Relaxed structures: La3BiO3

In La3BiO3, every O atom was replaced by S or Se. Each began in the structure of La3BiO3, and the atoms and the lattice relaxed within its symmetry.

La3BiO3 (C2/m), relaxed in GAM (VASP):
{"group": "C2/m", "cell": {"a": 14.17, "b": 4.203, "c": 12.612, "beta": 118.32}, "sites": [["Bi", "4i", 0.1192, 0.5, 0.6806], ["La", "4i", 0.1236, 0, 0.4424], ["La", "4i", 0.1274, 0, 0.9077], ["La", "4i", 0.1498, 0.5, 0.2025], ["O", "4i", 0.0618, 0, 0.1914], ["O", "4i", 0.1604, 0.5, 0.0134], ["O", "4i", 0.19, 0.5, 0.4083]]}

La3BiO3 (C2/m), relaxed in HISS (our DFT code):
{"group": "C2/m", "cell": {"a": 13.914, "b": 4.14, "c": 12.388, "beta": 118.7}, "sites": [["Bi", "4i", 0.1219, 0.5, 0.6822], ["La", "4i", 0.1207, 0, 0.4427], ["La", "4i", 0.1281, 0, 0.9019], ["La", "4i", 0.1527, 0.5, 0.2057], ["O", "4i", 0.0634, 0, 0.1995], ["O", "4i", 0.1607, 0.5, 0.0121], ["O", "4i", 0.1897, 0.5, 0.4101]]}

La3BiS3 (C2/m), relaxed in PBEsol (our DFT code):
{"group": "C2/m", "cell": {"a": 15.111, "b": 4.465, "c": 14.887, "beta": 113.39}, "sites": [["Bi", "4i", 0.1675, 0, 0.738], ["La", "4i", 0.0139, 0.5, 0.7604], ["La", "4i", 0.1923, 0, 0.0855], ["La", "4i", 0.2498, 0, 0.376], ["S", "4i", 0.0784, 0, 0.1976], ["S", "4i", 0.1413, 0.5, 0.9634], ["S", "4i", 0.154, 0.5, 0.4171]]}

La3BiS3 (C2/m), relaxed in r2SCAN (our DFT code):
{"group": "C2/m", "cell": {"a": 15.384, "b": 4.503, "c": 15.084, "beta": 113.32}, "sites": [["Bi", "4i", 0.1646, 0, 0.7353], ["La", "4i", 0.0131, 0.5, 0.7609], ["La", "4i", 0.1949, 0, 0.0873], ["La", "4i", 0.2497, 0.5, 0.6236], ["S", "4i", 0.0803, 0, 0.1974], ["S", "4i", 0.1407, 0.5, 0.9643], ["S", "4i", 0.1532, 0.5, 0.4173]]}

La3BiS3 (C2/m), relaxed in r2SCAN+D3(BJ)-ATM (our DFT code):
{"group": "C2/m", "cell": {"a": 15.29, "b": 4.489, "c": 15.022, "beta": 113.3}, "sites": [["Bi", "4i", 0.1654, 0, 0.7353], ["La", "4i", 0.0138, 0.5, 0.7605], ["La", "4i", 0.1939, 0, 0.0868], ["La", "4i", 0.25, 0, 0.3762], ["S", "4i", 0.079, 0, 0.1967], ["S", "4i", 0.1402, 0.5, 0.9641], ["S", "4i", 0.1523, 0.5, 0.4178]]}

La3BiS3 (C2/m), relaxed in HISS (our DFT code):
{"group": "C2/m", "cell": {"a": 15.361, "b": 4.487, "c": 15.06, "beta": 113.37}, "sites": [["Bi", "4i", 0.1642, 0, 0.7355], ["La", "4i", 0.0126, 0.5, 0.7607], ["La", "4i", 0.1952, 0, 0.0873], ["La", "4i", 0.2488, 0.5, 0.6234], ["S", "4i", 0.0814, 0, 0.198], ["S", "4i", 0.1407, 0.5, 0.964], ["S", "4i", 0.1539, 0.5, 0.4171]]}

La3BiSe3 (C2/m), relaxed in PBEsol (our DFT code):
{"group": "C2/m", "cell": {"a": 15.515, "b": 4.498, "c": 15.293, "beta": 111.71}, "sites": [["Bi", "4i", 0.1765, 0, 0.7398], ["La", "4i", 0.0228, 0.5, 0.753], ["La", "4i", 0.1949, 0, 0.09], ["La", "4i", 0.2429, 0, 0.3728], ["Se", "4i", 0.0723, 0, 0.1979], ["Se", "4i", 0.1367, 0.5, 0.9604], ["Se", "4i", 0.1437, 0.5, 0.4235]]}

La3BiSe3 (C2/m), relaxed in r2SCAN (our DFT code):
{"group": "C2/m", "cell": {"a": 15.78, "b": 4.545, "c": 15.494, "beta": 111.68}, "sites": [["Bi", "4i", 0.1728, 0, 0.7372], ["La", "4i", 0.0212, 0.5, 0.7544], ["La", "4i", 0.1977, 0, 0.0915], ["La", "4i", 0.2443, 0, 0.3734], ["Se", "4i", 0.0752, 0, 0.198], ["Se", "4i", 0.1365, 0.5, 0.962], ["Se", "4i", 0.1438, 0.5, 0.4232]]}

La3BiSe3 (C2/m), relaxed in GAM (VASP):
{"group": "C2/m", "cell": {"a": 16.068, "b": 4.658, "c": 15.736, "beta": 111.79}, "sites": [["Bi", "4i", 0.1677, 0, 0.7339], ["La", "4i", 0.018, 0.5, 0.7582], ["La", "4i", 0.1981, 0, 0.0905], ["La", "4i", 0.245, 0, 0.3749], ["Se", "4i", 0.0783, 0, 0.1979], ["Se", "4i", 0.138, 0.5, 0.964], ["Se", "4i", 0.1459, 0.5, 0.4215]]}

La3BiSe3 (C2/m), relaxed in r2SCAN+D3(BJ)-ATM (our DFT code):
{"group": "C2/m", "cell": {"a": 15.678, "b": 4.528, "c": 15.409, "beta": 111.52}, "sites": [["Bi", "4i", 0.1742, 0, 0.7373], ["La", "4i", 0.0224, 0.5, 0.7535], ["La", "4i", 0.1966, 0, 0.091], ["La", "4i", 0.243, 0, 0.3732], ["Se", "4i", 0.0735, 0, 0.1975], ["Se", "4i", 0.1358, 0.5, 0.9616], ["Se", "4i", 0.1421, 0.5, 0.4243]]}

La3BiSe3 (C2/m), relaxed in HISS (our DFT code):
{"group": "C2/m", "cell": {"a": 15.754, "b": 4.533, "c": 15.482, "beta": 111.77}, "sites": [["Bi", "4i", 0.1728, 0, 0.7379], ["La", "4i", 0.0209, 0.5, 0.7543], ["La", "4i", 0.1974, 0, 0.0911], ["La", "4i", 0.2453, 0, 0.3734], ["Se", "4i", 0.0759, 0, 0.1985], ["Se", "4i", 0.1365, 0.5, 0.9614], ["Se", "4i", 0.1447, 0.5, 0.4228]]}
